Relaxed structures from a DFT study of an O vacancy near the interface of orthorhombic Hf0.5Zr0.5O2(100) on amorphous SiO2

They can include metastable forms and reference structures, such as a clean host or a free molecule. Learned potentials proposed many of the starting structures, and made any amorphous part.

A reaction's end (H2Hf25O174Si37Zr25), relaxed in r2SCAN:
263
Lattice="11.3069 0 0 0.0483 11.343 0 0 0 25.8547" pbc="T T T"
O 9.678 8.011 0.019
O 11.187 10.282 0.037
O 2.865 6.02 0.126
O 6.719 1.096 0.169
O 4.933 7.664 0.217
O 9.297 1.907 0.282
O 0.34 6.799 0.305
O 7.257 8.853 0.261
O 4.853 4.122 0.401
O 2.446 10.942 0.371
Zr 2.417 1.861 0.939
Zr 9.105 4.141 0.944
Hf 1.089 4.99 0.931
Hf 3.557 9.32 1.056
Zr 11.294 8.62 1.197
Zr 4.635 5.856 1.281
Zr 6.831 10.715 1.263
Hf 10.458 0.631 1.429
Hf 5.905 2.797 1.362
Hf 8.225 7.416 1.408
O 8.794 10.759 1.734
O 4.245 1.605 1.764
O 10.916 3.706 1.814
O 6.587 6.208 1.849
O 1.867 8.46 1.871
O 0.938 1.109 2.448
O 7.688 3.339 2.43
O 2.027 3.432 2.422
O 5.318 10.103 2.393
O 3.2 5.605 2.65
O 8.893 5.629 2.582
O 9.912 7.944 2.565
O 6.479 1.043 2.746
O 4.164 7.935 2.653
O 11.036 10.257 2.685
O 0.699 6.146 2.924
O 5.286 4.046 3.003
O 7.486 8.692 2.969
O 3.011 10.737 3.021
O 9.788 1.639 3.103
Zr 4.595 0.528 3.616
Zr 0.264 2.875 3.61
Zr 2.426 7.351 3.618
Zr 7.059 5.136 3.651
Zr 9.272 9.718 3.726
Hf 7.949 1.837 4.019
Hf 3.43 4.103 4.016
Hf 10.31 6.321 4.015
Hf 5.651 8.612 3.959
Hf 1.258 10.907 3.979
O 3.493 2.011 4.444
O 10.334 4.259 4.507
O 5.822 6.553 4.463
O 1.244 8.816 4.49
O 8.094 11.124 4.519
O 0.512 1.307 5.027
O 5.07 10.361 5.025
O 7.298 3.58 5.062
O 2.759 5.838 5.121
O 9.576 8.115 5.059
O 1.681 3.581 5.228
O 8.475 5.852 5.22
O 6.186 1.32 5.334
O 3.945 8.107 5.259
O 10.72 10.407 5.273
O 4.686 4.273 5.713
O 0.192 6.543 5.713
O 6.966 8.832 5.671
O 2.482 11.106 5.71
O 9.171 2.038 5.757
Zr 2.314 1.828 6.287
Zr 9.115 4.107 6.303
Zr 4.582 6.371 6.285
Zr 0.082 8.655 6.275
Zr 6.861 10.915 6.29
Hf 10.374 0.659 6.613
Hf 8.13 7.451 6.593
Hf 3.659 9.706 6.612
Hf 5.867 2.905 6.664
Hf 1.374 5.159 6.661
O 6.438 6.251 7.105
O 1.937 8.582 7.125
O 4.147 1.76 7.179
O 10.959 3.999 7.164
O 8.691 10.856 7.168
O 0.836 1.155 7.6
O 9.901 7.979 7.644
O 7.635 3.459 7.726
O 3.156 5.683 7.7
O 5.412 10.261 7.657
O 8.788 5.717 7.85
O 11.048 10.244 7.832
O 2.004 3.419 7.941
O 4.29 8.008 7.864
O 6.543 1.186 7.979
O 0.762 6.293 8.345
O 7.522 8.59 8.325
O 9.777 1.777 8.428
O 5.247 3.977 8.426
O 3.074 10.842 8.377
Zr 6.951 5.25 8.923
Zr 2.518 7.466 8.887
Zr 9.226 9.769 8.893
Zr 4.761 0.672 8.967
Zr 0.188 2.916 8.963
Hf 1.229 10.858 9.15
Hf 10.22 6.453 9.187
Hf 5.711 8.738 9.294
Hf 7.943 1.962 9.358
Hf 3.431 4.075 9.357
O 5.703 6.641 9.684
O 1.217 8.801 9.65
O 10.313 4.387 9.825
O 3.542 2.001 9.992
O 8.29 11.309 9.967
O 0.649 1.245 10.118
O 9.616 8.189 10.237
O 2.736 5.863 10.267
O 5.177 10.498 10.254
O 7.313 3.739 10.425
O 8.423 6.012 10.419
O 10.722 10.42 10.37
O 6.198 1.492 10.632
O 1.614 3.582 10.637
O 3.901 8.246 10.553
O 7.038 8.981 10.943
O 11.324 6.583 11.022
O 4.667 4.334 11.058
O 2.272 10.864 11.139
O 9.178 2.242 11.157
Zr 2.203 1.581 11.527
Zr 9.057 4.317 11.518
Zr 4.464 6.446 11.459
Zr 0.151 8.705 11.452
Hf 10.019 0.452 11.682
Zr 6.762 10.995 11.685
Hf 8.251 7.596 11.848
Hf 1.251 5.311 11.866
Hf 5.92 3.083 12.114
O 6.396 6.427 12.162
O 1.841 8.259 12.306
Hf 3.36 9.543 12.352
O 10.894 4.03 12.519
O 0.297 1.519 12.62
O 8.49 11.14 12.596
O 3.022 5.858 12.855
O 9.91 8.219 12.884
O 3.495 1.016 12.986
O 8.789 5.847 13.031
O 10.998 10.367 12.958
O 6.112 1.302 13.139
O 5.19 10.418 13.102
O 7.457 3.85 13.24
O 4.624 7.799 13.196
O 1.938 3.307 13.279
Si 0.322 2.914 13.414
O 7.304 8.338 13.536
O 4.569 3.463 13.595
Si 6.116 7.293 13.579
Si 4.826 0.535 13.795
O 0.812 5.885 13.793
Si 10.347 9.314 14.024
Si 7.802 5.191 14.17
O 2.704 9.896 14.215
Si 2.287 6.165 14.348
Si 3.199 3.55 14.405
O 6.48 6.073 14.624
O 0.304 8.747 14.84
O 11.117 2.733 14.88
O 9.191 9.614 15.111
O 2.915 4.928 15.192
O 2.533 7.481 15.231
Si 1.867 8.967 15.226
O 4.807 0.686 15.419
O 2.936 2.4 15.518
O 8.633 4.982 15.537
O 0.348 0.279 15.95
Si 11.092 1.771 16.174
Si 4.181 1.85 16.391
O 9.477 7.343 16.448
O 9.52 1.627 16.526
O 5.187 3.129 16.585
Si 9.17 8.936 16.597
O 1.745 9.578 16.748
Si 9.398 5.761 16.752
O 10.797 4.988 17.018
Si 0.476 10.509 17.157
O 0.548 2.614 17.333
O 7.725 9.124 17.355
O 10.393 9.673 17.384
O 7.612 3.102 17.5
Si 6.123 3.573 17.833
O 3.742 1.389 17.889
Si 8.961 2.325 17.893
Si 10.893 3.718 18.07
O 6.146 5.162 18.201
O 8.702 5.543 18.197
O 0.597 0.067 18.502
O 8.556 1.077 18.83
Si 7.061 8.914 18.846
O 5.611 2.732 19.117
Si 7.38 5.822 19.066
O 5.446 8.958 19.147
O 7.407 7.408 19.306
Si 4.307 1.811 19.369
O 0.293 4.206 19.434
O 1.103 6.766 19.636
O 7.699 10.066 19.768
O 0.807 9.35 19.865
Si 8.55 0.033 20.045
Si 0.32 10.865 19.993
O 4.754 0.484 20.148
O 3.326 2.603 20.4
Si 0.967 5.32 20.357
O 3.133 8.354 20.363
O 10.079 10.87 20.366
O 7.462 5.07 20.494
Si 1.548 8.088 20.472
Si 4.703 8.641 20.575
O 2.451 4.962 20.844
O 1.017 0.386 21.121
O 4.978 4.495 21.148
O 7.983 0.81 21.305
O 5.346 7.37 21.347
Si 3.514 3.899 21.387
Si 4.687 0.066 21.718
Si 6.49 4.588 21.701
O 0.079 5.488 21.714
O 4.934 9.819 21.663
H 10.139 3.894 21.96
O 0.966 7.931 21.985
O 9.957 2.963 22.135
O 6.983 3.157 22.213
O 3.273 0.405 22.371
Si 7.211 1.589 22.442
Si 1.704 0.62 22.548
O 5.776 0.853 22.602
H 10.76 2.668 22.581
Si 0.404 6.649 22.816
O 6.46 5.673 22.913
Si 5.497 6.981 22.914
O 3.347 3.683 22.995
O 1.385 2.115 23.119
O 4.073 6.721 23.619
O 10.37 6.819 23.689
O 1.228 10.913 23.675
O 8.067 1.405 23.803
O 1.599 6.273 23.815
O 6.211 8.183 23.762
Si 2.496 2.857 24.107
Si 2.817 6.977 24.644
O 3.297 1.744 24.94
O 2.652 8.502 25.153
Si 5.885 8.682 25.248
Si 7.915 1.931 25.287
Si 10.179 6.47 25.276
Si 1.137 11.109 25.262
O 1.851 3.601 25.451
O 10.678 4.821 25.509
O 7.424 3.434 25.648
O 5.211 10.112 25.612
O 0.585 1.24 25.769
O 8.633 5.922 25.819

A reaction's end (H2Hf25O174Si37Zr25), relaxed in r2SCAN:
263
Lattice="11.3069 0 0 0.0483 11.343 0 0 0 25.8547" pbc="T T T"
O 9.678 8.007 0.019
O 11.182 10.28 0.04
O 2.865 6.017 0.127
O 6.719 1.094 0.166
O 4.934 7.663 0.221
O 9.295 1.909 0.29
O 0.34 6.796 0.305
O 7.257 8.853 0.265
O 4.851 4.12 0.404
O 2.441 10.937 0.373
Zr 2.415 1.857 0.943
Hf 1.09 4.988 0.933
Zr 9.105 4.141 0.952
Hf 3.555 9.317 1.055
Zr 11.293 8.617 1.198
Zr 4.633 5.854 1.283
Zr 6.829 10.715 1.266
Hf 10.457 0.628 1.434
Hf 5.903 2.796 1.366
Hf 8.224 7.414 1.409
O 8.792 10.758 1.737
O 4.244 1.603 1.765
O 10.916 3.707 1.818
O 6.586 6.205 1.851
O 1.865 8.457 1.871
O 7.686 3.338 2.435
O 2.027 3.429 2.425
O 5.317 10.101 2.395
O 0.936 1.107 2.451
O 8.892 5.628 2.586
O 9.91 7.942 2.566
O 6.478 1.042 2.746
O 3.197 5.603 2.65
O 4.162 7.932 2.655
O 11.034 10.254 2.687
O 0.698 6.146 2.926
O 5.284 4.045 3.005
O 7.484 8.688 2.971
O 3.009 10.736 3.023
O 9.787 1.638 3.107
Zr 4.593 0.526 3.619
Zr 0.262 2.873 3.614
Zr 2.424 7.349 3.62
Zr 7.058 5.135 3.655
Zr 9.27 9.715 3.728
Hf 7.947 1.835 4.022
Hf 3.427 4.101 4.018
Hf 10.309 6.32 4.018
Hf 5.649 8.611 3.961
Hf 1.256 10.905 3.981
O 3.491 2.01 4.446
O 10.333 4.258 4.51
O 5.82 6.551 4.465
O 1.242 8.814 4.492
O 8.092 11.122 4.521
O 0.51 1.305 5.029
O 5.069 10.359 5.027
O 7.296 3.579 5.066
O 2.757 5.836 5.122
O 9.574 8.113 5.061
O 1.679 3.579 5.231
O 8.473 5.85 5.223
O 6.184 1.319 5.336
O 3.944 8.105 5.261
O 10.718 10.405 5.274
O 4.684 4.272 5.715
O 0.191 6.541 5.716
O 6.964 8.831 5.673
O 2.48 11.104 5.713
O 9.169 2.037 5.76
Zr 2.312 1.826 6.29
Zr 9.113 4.105 6.306
Zr 4.58 6.369 6.287
Zr 0.08 8.654 6.277
Zr 6.859 10.913 6.292
Hf 10.372 0.657 6.615
Hf 8.127 7.45 6.595
Hf 3.658 9.704 6.614
Hf 5.865 2.903 6.667
Hf 1.372 5.158 6.664
O 6.436 6.249 7.107
O 1.935 8.58 7.127
O 4.145 1.759 7.182
O 10.957 3.998 7.166
O 8.689 10.854 7.169
O 0.834 1.153 7.603
O 9.899 7.978 7.646
O 7.633 3.458 7.729
O 3.154 5.681 7.702
O 5.41 10.26 7.659
O 11.047 10.242 7.833
O 2.002 3.418 7.945
O 8.786 5.715 7.852
O 4.289 8.007 7.866
O 6.541 1.185 7.981
O 0.76 6.292 8.347
O 7.519 8.588 8.327
O 9.776 1.776 8.43
O 5.245 3.975 8.428
O 3.072 10.841 8.379
Zr 6.948 5.249 8.925
Zr 2.517 7.464 8.889
Zr 9.224 9.768 8.894
Zr 4.759 0.671 8.97
Zr 0.186 2.915 8.965
Hf 10.218 6.452 9.189
Hf 1.227 10.857 9.151
Hf 5.709 8.736 9.296
Hf 7.941 1.961 9.36
Hf 3.429 4.073 9.361
O 5.7 6.639 9.686
O 1.216 8.799 9.652
O 10.312 4.386 9.827
O 3.54 1.999 9.996
O 8.288 11.308 9.969
O 0.648 1.244 10.119
O 9.615 8.188 10.238
O 2.733 5.861 10.269
O 5.176 10.497 10.256
O 7.311 3.737 10.426
O 8.42 6.011 10.42
O 10.72 10.419 10.37
O 6.196 1.491 10.634
O 1.613 3.58 10.643
O 3.899 8.245 10.556
O 7.036 8.981 10.944
O 11.322 6.581 11.025
O 4.665 4.334 11.06
O 2.269 10.862 11.142
O 9.176 2.241 11.157
Zr 2.2 1.579 11.531
Zr 9.054 4.316 11.519
Zr 4.46 6.446 11.462
Zr 0.149 8.704 11.453
Hf 10.016 0.451 11.681
Zr 6.76 10.994 11.687
Hf 8.249 7.595 11.849
Hf 1.247 5.309 11.87
Hf 5.916 3.081 12.116
O 6.392 6.428 12.163
O 1.839 8.258 12.308
Hf 3.356 9.542 12.358
O 10.89 4.028 12.523
O 0.293 1.517 12.62
O 8.488 11.14 12.597
O 3.018 5.856 12.858
O 9.908 8.219 12.884
O 3.491 1.01 12.991
O 8.785 5.846 13.031
O 10.999 10.367 12.955
O 6.108 1.3 13.141
O 5.189 10.415 13.105
O 7.453 3.849 13.239
O 4.62 7.798 13.2
O 1.931 3.303 13.29
Si 0.314 2.911 13.419
O 7.302 8.337 13.538
O 4.564 3.46 13.595
Si 6.113 7.293 13.58
Si 4.824 0.532 13.798
O 0.808 5.883 13.797
Si 10.346 9.317 14.021
Si 7.799 5.19 14.169
O 2.7 9.894 14.221
Si 3.196 3.547 14.411
Si 2.284 6.163 14.352
O 6.477 6.072 14.624
O 0.299 8.748 14.841
O 11.092 2.722 14.878
O 9.188 9.624 15.104
O 2.914 4.927 15.196
O 2.527 7.48 15.235
Si 1.861 8.966 15.231
O 4.807 0.682 15.423
O 2.94 2.399 15.527
O 8.632 4.981 15.534
O 0.344 0.279 15.953
Si 11.087 1.769 16.181
Si 4.186 1.849 16.396
O 9.472 7.349 16.43
O 9.523 1.619 16.56
O 5.198 3.124 16.584
Si 9.16 8.941 16.586
Si 9.399 5.768 16.741
O 1.734 9.575 16.754
O 10.802 5.001 17.005
Si 0.465 10.508 17.16
O 0.556 2.624 17.324
O 7.709 9.122 17.331
O 10.378 9.676 17.383
O 7.623 3.115 17.509
Si 6.129 3.577 17.833
O 3.75 1.39 17.896
Si 8.973 2.346 17.916
Si 10.911 3.737 18.063
O 6.147 5.169 18.194
O 8.706 5.558 18.189
O 0.584 0.07 18.504
Si 7.058 8.923 18.83
O 8.558 1.124 18.881
O 5.614 2.741 19.118
Si 7.381 5.834 19.053
O 5.446 8.978 19.153
O 7.398 7.418 19.293
Si 4.314 1.817 19.375
O 0.333 4.237 19.409
O 1.153 6.789 19.647
O 7.721 10.071 19.734
O 0.792 9.356 19.874
Si 0.315 10.875 19.999
Si 8.549 0.041 20.059
O 4.765 0.496 20.162
O 3.329 2.606 20.407
Si 0.994 5.339 20.355
O 3.139 8.428 20.405
O 10.078 10.888 20.389
O 7.468 5.087 20.483
Si 1.56 8.116 20.492
Si 4.721 8.674 20.593
O 2.469 4.97 20.86
O 1.024 0.392 21.12
O 4.993 4.483 21.158
O 7.934 0.752 21.334
Si 3.524 3.897 21.398
O 5.34 7.381 21.35
Si 4.701 0.086 21.734
Si 6.507 4.597 21.695
O 0.086 5.498 21.701
O 5.002 9.845 21.679
H 10.08 3.801 21.767
O 10.017 2.843 21.851
O 0.969 7.941 22
O 7.04 3.175 22.197
H 10.813 2.618 22.347
O 3.272 0.375 22.377
Si 7.21 1.602 22.45
Si 1.707 0.614 22.551
O 5.749 0.922 22.628
Si 0.405 6.649 22.814
O 6.471 5.681 22.907
Si 5.5 6.984 22.915
O 3.356 3.679 23.005
O 1.392 2.113 23.115
O 4.077 6.715 23.622
O 10.371 6.81 23.689
O 1.219 10.913 23.677
O 8.08 1.429 23.804
O 1.601 6.267 23.813
O 6.212 8.181 23.767
Si 2.497 2.853 24.111
Si 2.818 6.972 24.643
O 3.293 1.735 24.943
O 2.655 8.498 25.152
Si 7.915 1.934 25.294
Si 10.18 6.466 25.277
Si 5.885 8.681 25.252
Si 1.132 11.108 25.263
O 1.852 3.597 25.454
O 10.677 4.816 25.512
O 5.21 10.111 25.614
O 7.422 3.435 25.656
O 0.582 1.238 25.773
O 8.633 5.919 25.821

A reaction's end (H2Hf25O174Si37Zr25), relaxed in r2SCAN:
263
Lattice="11.3069 0 0 0.0483 11.343 0 0 0 25.8547" pbc="T T T"
O 11.188 10.254 0.013
O 6.737 1.048 0.146
O 2.911 5.986 0.133
O 4.978 7.639 0.229
O 7.299 8.836 0.25
O 9.314 1.844 0.251
O 0.396 6.763 0.253
O 2.451 10.883 0.342
O 4.911 4.112 0.377
Zr 9.133 4.092 0.923
Zr 2.418 1.818 0.974
Hf 1.125 4.979 0.984
Hf 3.561 9.255 1.014
Zr 11.299 8.576 1.152
Hf 5.919 2.759 1.338
Zr 4.653 5.818 1.297
Zr 6.83 10.68 1.276
Hf 10.463 0.589 1.434
Hf 8.251 7.36 1.351
O 8.796 10.725 1.736
O 4.256 1.591 1.783
O 10.928 3.667 1.827
O 6.616 6.173 1.827
O 1.867 8.423 1.846
O 7.683 3.302 2.409
O 5.307 10.064 2.395
O 0.925 1.067 2.469
O 2.023 3.374 2.473
O 9.907 7.909 2.514
O 3.158 5.557 2.621
O 8.907 5.584 2.559
O 4.16 7.885 2.643
O 6.48 1.003 2.74
O 11.037 10.208 2.672
O 0.683 6.125 2.912
O 7.483 8.646 2.946
O 5.275 4.042 2.979
O 2.999 10.726 3.032
O 9.775 1.604 3.1
Zr 4.586 0.494 3.621
Zr 0.248 2.834 3.627
Zr 7.062 5.103 3.633
Zr 2.421 7.32 3.61
Zr 9.258 9.678 3.703
Hf 5.65 8.575 3.949
Hf 7.94 1.797 4.017
Hf 3.42 4.065 4.014
Hf 10.293 6.288 4.005
Hf 1.244 10.867 3.983
O 5.811 6.513 4.447
O 3.496 1.979 4.467
O 10.323 4.231 4.513
O 1.235 8.776 4.484
O 8.082 11.081 4.517
O 0.494 1.267 5.044
O 7.283 3.543 5.048
O 9.563 8.073 5.034
O 5.056 10.322 5.029
O 2.744 5.801 5.106
O 1.669 3.543 5.244
O 8.457 5.818 5.21
O 6.175 1.282 5.342
O 3.933 8.071 5.253
O 10.702 10.368 5.271
O 4.674 4.242 5.716
O 0.176 6.508 5.709
O 6.953 8.796 5.664
O 2.46 11.07 5.723
O 9.157 2.003 5.755
Zr 2.292 1.79 6.299
Zr 9.089 4.071 6.301
Zr 4.559 6.335 6.281
Zr 0.061 8.618 6.271
Zr 6.837 10.874 6.293
Hf 10.353 0.62 6.619
Hf 8.108 7.413 6.588
Hf 3.637 9.666 6.617
Hf 5.84 2.866 6.67
Hf 1.349 5.124 6.662
O 6.414 6.223 7.104
O 1.913 8.54 7.123
O 4.118 1.729 7.195
O 10.932 3.967 7.169
O 8.665 10.827 7.17
O 0.809 1.124 7.626
O 9.872 7.948 7.635
O 7.601 3.426 7.724
O 3.127 5.652 7.694
O 5.384 10.228 7.667
O 8.763 5.68 7.844
O 11.021 10.211 7.838
O 4.261 7.973 7.87
O 6.5 1.155 8
O 1.97 3.389 7.957
O 0.731 6.261 8.346
O 7.49 8.555 8.325
O 9.739 1.749 8.428
O 5.212 3.945 8.434
O 3.038 10.805 8.386
Zr 6.917 5.218 8.924
Zr 2.485 7.427 8.891
Zr 9.191 9.741 8.896
Zr 4.714 0.638 8.987
Zr 0.15 2.883 8.968
Hf 10.188 6.423 9.185
Hf 1.192 10.833 9.168
Hf 5.68 8.703 9.3
Hf 7.905 1.925 9.367
Hf 3.4 4.036 9.371
O 5.669 6.606 9.694
O 1.186 8.771 9.654
O 10.284 4.359 9.832
O 3.483 1.963 10.006
O 8.242 11.273 9.966
O 0.571 1.215 10.158
O 9.583 8.155 10.236
O 2.699 5.822 10.275
O 5.125 10.46 10.276
O 7.27 3.706 10.43
O 8.383 5.984 10.404
O 10.68 10.384 10.379
O 3.868 8.204 10.561
O 6.157 1.461 10.67
O 1.564 3.546 10.657
O 6.999 8.956 10.948
O 11.283 6.547 11.031
O 4.631 4.295 11.076
O 2.222 10.848 11.142
O 9.141 2.211 11.153
Zr 9.015 4.286 11.506
Zr 4.424 6.405 11.478
Zr 0.114 8.671 11.459
Zr 2.126 1.576 11.555
Hf 9.993 0.43 11.692
Zr 6.717 10.968 11.71
Hf 8.215 7.568 11.841
Hf 1.192 5.265 11.891
Hf 5.877 3.055 12.156
O 6.363 6.38 12.174
O 1.81 8.234 12.299
Hf 3.33 9.52 12.311
O 10.813 3.998 12.57
O 8.451 11.13 12.603
O 0.218 1.501 12.7
O 2.965 5.824 12.869
O 9.859 8.209 12.895
O 3.44 1.006 12.977
O 8.766 5.827 12.996
O 10.969 10.343 12.959
O 5.134 10.398 13.114
O 6.051 1.28 13.192
O 4.599 7.745 13.216
O 1.828 3.31 13.305
O 7.439 3.822 13.265
Si 0.214 2.893 13.508
O 7.271 8.309 13.535
O 4.481 3.437 13.602
Si 6.097 7.248 13.592
Si 4.748 0.509 13.814
O 0.752 5.886 13.805
Si 10.309 9.305 14.03
Si 7.829 5.17 14.17
O 2.666 9.884 14.169
Si 3.107 3.525 14.412
Si 2.231 6.151 14.36
O 6.509 6.042 14.646
O 0.268 8.734 14.841
O 10.964 2.752 14.98
O 9.184 9.645 15.143
O 2.831 4.901 15.212
O 2.493 7.476 15.228
Si 1.836 8.968 15.194
O 4.664 0.657 15.441
O 2.745 2.324 15.449
O 8.758 4.998 15.483
O 0.284 0.445 16.097
Si 3.962 1.811 16.377
Si 11.098 1.955 16.396
O 4.87 3.169 16.502
O 9.461 7.394 16.495
Si 9.194 8.995 16.645
Si 9.472 5.793 16.713
O 1.746 9.649 16.683
O 10.952 5.208 17.012
O 9.656 1.867 17.086
O 7.305 2.813 17.141
Si 0.516 10.578 17.184
O 0.743 2.843 17.356
O 7.769 9.205 17.429
O 10.434 9.733 17.415
Si 5.945 3.507 17.652
O 3.546 1.41 17.9
O 6.128 5.073 18.027
Si 8.389 2.037 18.057
Si 0.267 4.185 18.125
O 8.691 5.447 18.083
O 0.82 0.021 18.556
O 7.909 0.56 18.557
O 1.503 4.865 18.896
Si 7.339 5.739 18.893
Si 7.105 8.892 18.898
O 5.476 2.744 18.996
O 7.211 7.308 19.108
H 8.547 2.785 19.291
O 10.567 3.703 19.291
O 5.534 9.196 19.273
Si 4.152 1.889 19.352
H 9.989 4.323 19.739
O 1.732 7.252 19.752
O 7.979 9.725 19.989
Si 0.298 11.081 20.039
Si 8.456 11.27 19.97
O 9.995 0.046 20.099
O 4.612 0.59 20.171
Si 1.624 5.724 20.247
O 7.509 5.06 20.344
O 0.566 9.524 20.288
O 3.245 2.757 20.41
Si 4.809 9.01 20.735
O 3.19 9.163 20.686
Si 1.707 8.512 20.757
O 2.966 5.294 21.015
O 0.982 0.625 21.156
O 7.827 0.78 21.201
O 5.237 4.151 21.277
O 0.444 5.667 21.4
O 5.222 7.583 21.385
Si 3.673 3.933 21.485
Si 6.716 4.589 21.67
Si 4.712 0.305 21.769
O 5.315 10.134 21.8
O 7.497 3.285 22.212
O 1.189 8.027 22.217
O 3.269 0.45 22.426
Si 7.276 1.694 22.387
O 5.703 1.335 22.53
Si 1.698 0.731 22.587
O 6.583 5.796 22.744
Si 0.575 6.606 22.747
Si 5.534 7.029 22.879
O 3.416 3.697 23.071
O 1.416 2.194 23.215
O 10.497 6.639 23.591
O 4.181 6.631 23.651
O 1.207 10.963 23.652
O 8.086 1.344 23.753
O 1.705 6.125 23.787
O 6.247 8.196 23.762
Si 2.557 2.876 24.18
Si 2.882 6.893 24.622
O 3.343 1.735 24.995
O 2.709 8.43 25.106
Si 10.249 6.394 25.208
Si 1.137 11.095 25.247
Si 7.934 1.87 25.254
Si 5.917 8.663 25.254
O 1.915 3.579 25.547
O 10.729 4.762 25.527
O 7.456 3.378 25.605
O 5.232 10.086 25.618
O 0.601 1.214 25.796
O 8.679 5.862 25.769
O 9.722 7.939 25.782
